Relaxed structures from a DFT study of C at the asymmetric 52.2° grain boundary (3 -4 0)/(2 -11 10) (Σ75) in CsCl-type NiAl

They can include metastable forms and reference structures, such as a clean host or a free molecule. Learned potentials proposed many of the starting structures, and made any amorphous part.

A form of the boundary (Al155C8Ni155), relaxed in r2SCAN:
318
Lattice="8.5913 0 0.0028 -2.8638 14.3188 -0.0035 0.6547 -5.5989 30.4806" pbc="T T T"
Al 0 0 0
Al 2.847 0.005 0.007
Ni -1.434 12.306 0.166
Ni 1.426 12.324 0.171
Ni 4.308 12.299 0.173
Al -0.003 10.31 0.495
Al 2.861 10.313 0.507
Al 5.739 10.306 0.498
Ni -1.42 8.277 0.862
Ni 1.416 8.293 0.859
Ni 4.3 8.311 0.852
Al -0.004 6.284 1.147
Al 2.865 6.3 1.132
Al 5.725 6.298 1.144
Ni 1.428 4.292 1.469
Ni 4.295 4.289 1.459
Ni 7.155 4.285 1.484
Al -0.006 2.298 1.845
Al 2.874 2.292 1.841
Al 5.719 2.286 1.842
Ni 4.302 0.267 2.037
Ni 1.43 0.32 2.1
Ni 7.164 0.296 2.079
Al -0.017 12.612 2.218
Al 2.865 12.591 2.192
Al 5.752 12.612 2.208
Ni -1.412 10.577 2.457
Ni 1.396 10.592 2.468
Ni 4.317 10.577 2.469
Al 2.838 8.614 2.822
Al 5.766 8.596 2.843
Al -0.013 8.581 2.864
Ni 1.434 6.586 3.121
Ni 4.287 6.639 3.116
Ni 7.156 6.552 3.136
Al 2.897 4.585 3.424
Al 5.665 4.591 3.437
Al 0.009 4.566 3.488
Ni 1.43 2.602 3.907
Ni 7.122 2.609 3.906
Ni 4.33 2.603 3.952
Al -0.028 0.631 4.144
Al 2.899 0.616 4.108
Al 5.746 0.607 4.127
Ni 1.437 12.907 4.194
Ni 4.296 12.866 4.163
Ni -1.418 12.964 4.276
Al 2.832 10.86 4.404
Al 5.771 10.88 4.41
Al -0.008 10.898 4.468
Ni 4.319 8.891 4.8
Ni 1.365 8.876 4.883
Al 2.852 6.972 5.047
Ni -1.351 8.868 4.984
Al 0.005 6.786 5.097
Al 5.719 6.931 5.09
Ni 6.981 4.873 5.321
Ni 1.62 4.86 5.371
Ni 4.242 4.923 5.601
Al 2.888 2.866 5.884
Al -0.051 3.021 5.951
Al 5.747 2.898 6.066
Ni 1.432 0.913 6.186
Ni 4.406 0.882 6.221
Ni 4.276 11.13 6.249
Al 2.908 13.132 6.162
Al 5.656 13.176 6.203
Al 2.947 -1.133 6.274
Ni 1.463 11.116 6.343
Ni -1.47 11.269 6.34
Ni 7.193 0.943 6.357
C 2.82 5.637 6.794
Al 2.849 9.212 6.827
Al 5.668 9.18 6.819
Ni 1.531 7.254 7.123
Ni -0.045 5.25 7.167
Ni 4.109 7.048 7.172
Al 5.956 5.425 7.365
Al -0.812 7.658 7.386
C 2.18 2.059 7.645
C 1.786 5.223 7.648
C 5.835 7.518 8.042
Al -0.235 10.172 7.955
Ni 2.758 0.386 8.343
Ni 5.543 11.015 8.286
Al 3.104 11.466 8.281
Al 1.306 -1.522 8.431
Ni 7.424 -0.815 8.375
Al 0.261 1.251 8.401
Ni 0.811 12.271 8.415
Al 5.102 -0.086 8.464
Al 4.039 2.529 8.64
Ni 6.425 1.893 8.68
Ni 1.528 3.57 8.671
Al -0.833 3.878 8.958
Al 3.288 5.247 9.171
Ni 0.873 5.953 9.323
Ni 5.474 4.383 9.385
Al 2.392 7.972 9.421
Al 7.039 6.446 9.554
Ni 4.704 7.109 9.611
Al 6.12 9.124 9.643
Ni -0.016 8.471 9.674
Ni 3.774 9.922 9.995
Al 1.341 10.551 10.078
Ni -1.088 11.128 10.14
Al 5.084 11.985 10.315
Ni 5.545 -1.68 10.35
Al 3.129 -1.032 10.435
Ni 0.728 -0.268 10.423
Al 6.963 0.311 10.55
Ni 4.553 0.981 10.596
Al 2.194 1.636 10.624
Ni -0.142 2.286 10.712
Al 6.06 2.841 11.018
Ni 3.654 3.557 10.999
Al 1.284 4.275 11.082
Ni -1.101 4.848 11.262
Ni 2.745 6.284 11.302
Al 5.109 5.569 11.432
Al 0.369 6.906 11.52
Ni 6.567 7.607 11.608
Al 4.192 8.247 11.716
Ni 1.821 8.898 11.746
Al -0.577 9.563 11.89
Ni 5.63 10.247 11.972
Al 3.204 10.956 12.128
Ni 0.776 11.636 12.203
Al 1.26 -2.001 12.272
Ni 7.444 -1.31 12.416
Al 5.062 -0.662 12.502
Ni 2.675 0.019 12.548
Al 0.309 0.673 12.643
Ni 6.527 1.301 12.822
Al 4.139 1.974 12.856
Ni 1.784 2.651 12.876
Al -0.608 3.281 13.039
Ni 5.585 3.952 13.201
Al 3.192 4.649 13.21
Ni 0.804 5.286 13.307
Al 7.026 5.972 13.432
Ni 4.643 6.637 13.573
Al 2.262 7.29 13.586
Ni -0.123 7.973 13.689
Al 6.074 8.646 13.811
Ni 3.682 9.3 13.897
Al 1.3 9.981 13.974
Ni -1.106 10.668 14.067
Al 5.1 11.322 14.188
Ni 5.567 -2.323 14.307
Al 3.177 -1.634 14.384
Ni 0.781 -0.983 14.474
Al 6.994 -0.321 14.613
Ni 4.613 0.364 14.7
Al 2.228 1.028 14.745
Ni -0.161 1.684 14.855
Al 6.051 2.356 14.992
Ni 3.675 3.033 15.052
Al 1.29 3.683 15.108
Ni -1.1 4.357 15.24
Al 5.102 5.031 15.371
Ni 2.717 5.681 15.427
Al 0.341 6.359 15.487
Ni 6.553 7.031 15.624
Al 4.164 7.686 15.735
Ni 1.779 8.351 15.779
Al -0.602 9.035 15.867
Ni 5.611 9.697 16.006
Al 3.215 10.348 16.096
Ni 0.825 11.037 16.173
Al 1.292 -2.608 16.291
Ni 7.498 -1.953 16.412
Al 5.092 -1.267 16.505
Ni 2.71 -0.586 16.582
Al 0.318 0.068 16.669
Ni 6.515 0.741 16.791
Al 4.13 1.424 16.894
Ni 1.749 2.077 16.906
Al -0.634 2.743 17.047
Ni 5.588 3.429 17.173
Al 3.2 4.066 17.269
Ni 0.807 4.762 17.279
Al 7 5.434 17.44
Ni 4.608 6.063 17.604
Al 2.253 6.74 17.623
Ni -0.135 7.413 17.658
Al 6.083 8.041 17.837
Ni 3.717 8.696 17.931
Al 1.33 9.376 17.978
Ni -1.052 10.025 18.063
Al 5.132 10.716 18.207
Ni 5.616 -2.921 18.277
Al 3.188 -2.241 18.351
Ni 0.762 -1.533 18.507
Al 6.969 -0.849 18.589
Ni 4.571 -0.184 18.734
Al 2.2 0.467 18.764
Ni -0.175 1.107 18.871
Al 6.023 1.809 18.959
Al 1.283 3.146 19.048
Ni 3.647 2.431 19.177
Ni 7.493 3.867 19.217
Al 5.108 4.439 19.397
Ni 2.738 5.157 19.48
Al 0.332 5.873 19.462
Ni 6.534 6.429 19.768
Al 4.198 7.079 19.855
Ni 1.839 7.733 19.883
Al -0.571 8.403 19.93
Al 3.263 9.747 20.045
Ni 5.664 8.983 20.056
Ni 0.847 10.394 20.129
Al 1.308 -3.271 20.164
Ni 7.48 -2.414 20.34
Al 5.051 -1.837 20.401
Ni 2.618 -1.207 20.484
Al 0.272 -0.41 20.836
Ni 6.408 0.244 20.806
Ni 1.688 1.606 20.869
Al -0.647 2.269 20.926
Al 4 0.742 21.058
Ni 0.918 4.332 21.094
Ni 5.519 2.761 21.157
Al 3.104 3.467 21.309
Al 7.225 4.837 21.521
Ni 4.864 5.144 21.809
Al 2.353 6.186 21.839
Ni -0.034 6.821 21.799
Al 1.29 8.8 22.015
Al 5.086 10.236 22.048
Ni 5.581 -3.557 22.065
Al 6.131 7.463 22.079
Ni 3.634 8.328 22.136
Ni -1.032 9.53 22.104
Al 3.288 -2.752 22.198
Ni 0.849 -2.3 22.193
C 0.557 1.196 22.437
Al 6.627 -1.457 22.524
C 4.606 3.492 22.831
C 4.212 6.656 22.835
Al 7.204 1.056 23.093
Al 0.436 3.289 23.114
Ni 2.283 1.667 23.307
Ni 6.437 3.464 23.312
Ni 4.861 1.46 23.357
Al 0.724 -0.465 23.66
Al 3.543 -0.498 23.653
C 3.572 3.077 23.685
Ni 7.862 -2.554 24.14
Ni 4.929 -2.401 24.137
Ni -0.801 7.771 24.122
Ni 2.116 -2.416 24.231
Al 3.445 9.847 24.205
Al 3.484 -4.418 24.317
Ni 1.986 7.833 24.259
Ni 4.96 7.802 24.293
Al -2.128 9.857 24.273
Al 0.645 5.817 24.414
Al 6.443 5.693 24.528
Al 3.504 5.849 24.596
Ni 2.15 3.791 24.879
Ni 4.772 3.854 25.108
Ni -0.589 3.842 25.159
Al 3.54 1.743 25.432
Al 0.673 1.783 25.39
Al 6.387 1.928 25.383
Ni 7.743 -0.154 25.495
Ni 5.027 -0.162 25.597
Ni 2.073 -0.176 25.68
Al 6.4 -2.184 26.011
Al 0.621 -2.166 26.07
Al 3.56 -2.145 26.075
Ni 7.81 -4.25 26.203
Ni 2.096 -4.152 26.316
Ni 4.955 -4.193 26.285
Al 6.42 8.084 26.335
Al 0.646 8.108 26.352
Al 3.493 8.099 26.372
Ni 2.062 6.112 26.527
Ni -0.73 6.106 26.573
Ni 4.962 6.112 26.573
Al 0.727 4.124 27.042
Al 6.383 4.149 26.992
Al 3.495 4.129 27.056
Ni -0.764 2.162 27.344
Ni 2.105 2.075 27.363
Ni 4.958 2.128 27.358
Al 0.626 0.119 27.636
Al 6.405 0.133 27.615
Al 3.554 0.1 27.657
Ni 2.075 -1.863 28.011
Ni 4.996 -1.878 28.011
Ni 7.804 -1.863 28.023
Al 0.64 -3.897 28.271
Al 3.527 -3.877 28.287
Al 6.409 -3.897 28.261
Ni -0.772 8.418 28.401
Ni 2.09 8.447 28.442
Ni 4.962 8.394 28.379
Al 0.673 6.428 28.638
Al 3.518 6.422 28.638
Al 6.398 6.416 28.634
Ni -0.763 4.429 28.995
Ni 2.097 4.425 29.021
Ni 4.964 4.422 29.01
Al 0.667 2.416 29.335
Al 3.527 2.414 29.347
Al 6.396 2.43 29.333
Ni 2.092 0.403 29.627
Ni 4.976 0.422 29.621
Ni 7.812 0.438 29.617
Al 0.653 -1.592 29.981
Al 3.531 -1.599 29.973
Al 6.395 -1.596 29.985
Ni 2.084 -3.585 30.306
Ni 4.966 -3.61 30.309
Ni 7.826 -3.592 30.314
Al 3.545 8.709 30.472

A form of the boundary (Al155C8Ni155), relaxed in r2SCAN:
318
Lattice="8.5913 0 -0.0003 -2.8638 14.3188 0.0012 0.5614 -5.6205 30.4758" pbc="T T T"
Al 0 0 0
Al 2.851 0.009 0.003
Ni -1.431 12.313 0.155
Ni 1.425 12.318 0.168
Ni 4.306 12.299 0.165
Al -0.016 10.313 0.494
Al 2.866 10.311 0.51
Al 5.747 10.309 0.498
Ni 4.305 8.308 0.845
Ni -1.419 8.278 0.866
Ni 1.407 8.296 0.854
Al -0.005 6.283 1.147
Al 2.86 6.303 1.135
Al 5.73 6.297 1.143
Ni 1.43 4.294 1.467
Ni 4.293 4.297 1.454
Ni 7.156 4.285 1.491
Al -0.008 2.303 1.848
Al 2.88 2.297 1.847
Al 5.718 2.285 1.849
Ni 4.302 0.263 2.048
Ni 1.429 0.336 2.083
Ni 7.172 0.294 2.081
Al -0.019 12.62 2.21
Al 2.871 12.592 2.19
Al 5.757 12.611 2.202
Ni 1.377 10.592 2.447
Ni -1.42 10.589 2.488
Ni 4.345 10.576 2.468
Al 2.828 8.608 2.807
Al 5.776 8.596 2.835
Al -0.02 8.581 2.87
Ni 7.163 6.546 3.136
Ni 1.413 6.584 3.133
Ni 4.29 6.643 3.104
Al 2.894 4.585 3.428
Al 5.661 4.588 3.435
Al 0.015 4.562 3.491
Ni 1.427 2.594 3.903
Ni 7.124 2.603 3.914
Ni 4.336 2.605 3.977
Al 2.905 0.617 4.11
Al 5.748 0.602 4.122
Al -0.029 0.624 4.15
Ni 1.432 12.897 4.201
Ni 4.327 12.855 4.164
Al 2.827 10.852 4.341
Ni -1.423 12.988 4.252
Al -0.027 10.922 4.463
Al 5.814 10.883 4.487
Ni 4.332 8.892 4.745
Ni 1.334 8.87 4.873
Al 2.854 6.958 5.03
Ni -1.352 8.894 5.029
Al -0.028 6.782 5.141
Al 5.719 6.917 5.071
Ni 6.988 4.852 5.311
Ni 1.615 4.853 5.382
Ni 4.24 4.898 5.601
Al 2.869 2.838 5.883
Al -0.04 3.012 5.962
Al 5.755 2.89 6.098
Ni 1.412 0.835 6.203
Ni 4.417 0.879 6.242
Ni 4.186 11.121 6.198
Al 5.694 13.059 6.209
Al 2.936 13.158 6.151
Al 2.942 -1.139 6.273
Ni 7.222 0.928 6.319
Ni 1.5 11.171 6.259
Al 2.905 9.166 6.721
C 2.82 5.632 6.798
Al 5.57 9.121 6.811
Ni 4.15 7.008 7.146
Ni 1.56 7.236 7.135
Al -0.859 10.66 7.132
Ni -0.056 5.255 7.175
Al 6 5.447 7.344
Al -0.724 7.887 7.458
C 2.137 2.031 7.634
C 1.772 5.225 7.645
Ni 1.04 9.571 8.032
C 5.868 7.513 8.059
Ni 5.533 11.073 8.162
Al 3.007 11.401 8.245
Ni 7.358 -0.834 8.327
Ni 2.738 0.365 8.337
Al 0.214 1.251 8.411
Ni 0.656 12.139 8.396
Al 1.218 -1.426 8.504
Al 5.025 -0.174 8.47
Ni 6.365 1.846 8.619
Al 4 2.511 8.636
Ni 1.5 3.55 8.661
Al -0.872 3.854 8.944
Al 3.257 5.256 9.162
Ni 5.438 4.378 9.35
Ni 0.843 5.937 9.339
Al 7.019 6.461 9.531
Al 2.308 7.964 9.463
Ni 4.661 7.135 9.595
Al 6.052 9.158 9.61
Ni -0.129 8.452 9.854
Ni 3.692 9.919 10
Al 1.244 10.543 10.144
Ni -1.159 11.102 10.076
Ni 5.502 -1.728 10.325
Al 5.036 11.957 10.268
Al 3.087 -1.059 10.429
Ni 0.664 -0.256 10.48
Al 6.904 0.291 10.521
Ni 4.498 0.96 10.577
Al 2.148 1.628 10.63
Ni -0.198 2.276 10.728
Al 6.004 2.828 10.982
Ni 3.608 3.558 10.975
Al 1.239 4.263 11.085
Ni -1.152 4.829 11.242
Ni 2.703 6.282 11.299
Al 5.067 5.568 11.402
Al 0.323 6.872 11.556
Ni 6.522 7.61 11.596
Al 4.139 8.248 11.705
Ni 1.76 8.887 11.823
Al -0.655 9.588 11.926
Ni 5.566 10.253 11.962
Al 3.151 10.948 12.129
Ni 0.724 11.638 12.228
Al 1.211 -2.016 12.253
Ni 7.408 -1.323 12.386
Al 5.019 -0.674 12.481
Ni 2.63 0.008 12.55
Al 0.259 0.67 12.667
Ni 6.476 1.295 12.794
Al 4.088 1.971 12.837
Ni 1.737 2.649 12.884
Al -0.661 3.273 13.038
Ni 5.537 3.95 13.173
Al 3.146 4.646 13.201
Ni 0.753 5.262 13.33
Al 6.979 5.963 13.422
Ni 4.601 6.639 13.543
Al 2.215 7.27 13.608
Ni -0.17 7.968 13.709
Al 6.024 8.646 13.805
Ni 3.631 9.291 13.892
Al 1.246 9.978 13.998
Ni -1.157 10.672 14.085
Al 5.05 11.318 14.176
Ni 5.522 -2.325 14.294
Al 3.128 -1.635 14.39
Ni 0.737 -0.994 14.48
Al 6.947 -0.329 14.592
Ni 4.564 0.364 14.674
Al 2.175 1.026 14.749
Ni -0.221 1.674 14.867
Al 5.998 2.354 14.973
Ni 3.622 3.033 15.036
Al 1.237 3.67 15.125
Ni -1.152 4.35 15.238
Al 5.051 5.031 15.351
Ni 2.666 5.667 15.441
Al 0.29 6.347 15.503
Ni 6.509 7.027 15.609
Al 4.113 7.675 15.728
Ni 1.724 8.337 15.802
Al -0.659 9.03 15.884
Ni 5.551 9.695 15.996
Al 3.16 10.336 16.086
Ni 0.766 11.026 16.182
Al 1.238 -2.617 16.301
Ni 7.445 -1.972 16.391
Al 5.042 -1.277 16.479
Ni 2.657 -0.59 16.585
Al 0.263 0.055 16.672
Ni 6.458 0.733 16.768
Al 4.073 1.43 16.869
Ni 1.687 2.062 16.933
Al -0.691 2.738 17.054
Ni 5.535 3.439 17.147
Al 3.142 4.055 17.275
Ni 0.751 4.751 17.303
Al 6.949 5.428 17.438
Ni 4.551 6.052 17.592
Al 2.2 6.729 17.64
Ni -0.188 7.406 17.682
Al 6.029 8.031 17.809
Ni 3.658 8.693 17.926
Al 1.269 9.374 17.996
Ni -1.12 10.023 18.09
Ni 5.564 -2.938 18.248
Al 5.077 10.717 18.223
Al 3.137 -2.248 18.347
Ni 0.722 -1.552 18.514
Al 6.943 -0.887 18.55
Ni 4.528 -0.187 18.653
Al 2.149 0.452 18.771
Ni -0.234 1.091 18.88
Al 5.965 1.829 18.92
Al 1.221 3.133 19.075
Ni 3.585 2.419 19.177
Ni 7.44 3.872 19.234
Al 5.049 4.437 19.392
Ni 2.68 5.143 19.501
Al 0.284 5.873 19.494
Ni 6.486 6.424 19.748
Al 4.14 7.072 19.846
Ni 1.79 7.741 19.899
Al -0.616 8.409 19.955
Ni 5.624 8.957 19.996
Al 3.201 9.76 20.047
Al 1.252 -3.256 20.208
Ni 0.786 10.429 20.151
Al 5.044 -1.842 20.332
Ni 7.447 -2.401 20.4
Ni 2.596 -1.218 20.476
Ni 6.417 0.249 20.623
Al 0.236 -0.458 20.866
Ni 1.627 1.566 20.881
Al -0.731 2.24 20.946
Al 3.98 0.736 21.014
Ni 5.445 2.764 21.138
Ni 0.85 4.322 21.126
Al 3.031 3.445 21.314
Al 7.16 4.847 21.532
Ni 4.788 5.151 21.816
Al 2.288 6.19 21.841
Ni -0.077 6.854 21.857
Al 1.263 8.875 22.007
Al 5.07 10.127 21.972
Ni 5.632 -3.439 22.08
Al 6.074 7.45 22.066
Ni 3.55 8.336 22.139
Ni -1.07 9.534 22.149
Al 3.281 -2.7 22.231
Ni 0.755 -2.372 22.314
Ni 5.248 -0.87 22.444
C 0.42 1.187 22.418
C 4.516 3.476 22.831
C 4.151 6.669 22.843
Al 7.012 0.813 23.018
Al 0.288 3.253 23.132
Al 7.147 -1.959 23.344
Ni 4.728 1.465 23.342
Ni 2.138 1.692 23.33
Ni 6.344 3.445 23.301
Al 0.718 -0.42 23.666
C 3.467 3.069 23.679
Al 3.383 -0.465 23.755
Ni 4.788 -2.47 24.217
Ni -0.934 7.773 24.157
Ni 1.871 7.821 24.234
Al 3.346 9.839 24.204
Al 3.352 -4.458 24.325
Al 0.594 -4.359 24.267
Ni 2.102 -2.42 24.278
Ni 4.876 7.865 24.273
Al 0.533 5.811 24.378
Al 6.327 5.689 24.515
Al 3.419 5.863 24.593
Ni 2.048 3.803 24.875
Ni 4.673 3.847 25.095
Ni -0.7 3.848 25.165
Al 6.316 1.919 25.335
Ni 7.64 -0.193 25.448
Al 3.434 1.743 25.446
Al 0.569 1.784 25.405
Ni 4.954 -0.17 25.604
Ni 1.956 -0.191 25.731
Al 0.474 -2.183 25.99
Al 6.315 -2.221 26.014
Al 3.461 -2.151 26.135
Ni 7.711 -4.288 26.224
Ni 1.961 -4.155 26.312
Ni 4.856 -4.196 26.275
Al 6.317 8.076 26.326
Al 0.54 8.099 26.354
Al 3.383 8.084 26.366
Ni 1.952 6.096 26.499
Ni -0.836 6.097 26.562
Ni 4.861 6.107 26.573
Al 0.627 4.113 27.041
Al 3.394 4.116 27.049
Al 6.273 4.139 26.985
Ni 4.875 2.117 27.343
Ni -0.875 2.154 27.34
Ni 1.998 2.058 27.372
Al 0.512 0.104 27.642
Al 6.308 0.119 27.606
Al 3.46 0.093 27.67
Ni 1.943 -1.875 28.008
Ni 4.911 -1.891 28.029
Ni 7.708 -1.888 27.988
Al 0.531 -3.91 28.274
Al 3.417 -3.892 28.286
Al 6.307 -3.919 28.266
Ni -0.884 8.407 28.395
Ni 1.986 8.438 28.428
Ni 4.859 8.364 28.393
Al 0.57 6.416 28.627
Al 3.408 6.403 28.63
Al 6.296 6.398 28.628
Ni -0.868 4.416 28.985
Ni 1.995 4.404 29.022
Ni 4.858 4.406 29.01
Al 0.558 2.404 29.333
Al 3.428 2.397 29.341
Al 6.293 2.418 29.329
Ni 1.983 0.393 29.632
Ni 4.881 0.405 29.622
Ni 7.707 0.423 29.611
Al 0.541 -1.609 29.978
Al 3.422 -1.611 29.966
Al 6.304 -1.613 29.983
Ni 1.982 -3.598 30.311
Ni 4.863 -3.617 30.308
Ni 7.719 -3.613 30.321
Al 3.436 8.692 30.474
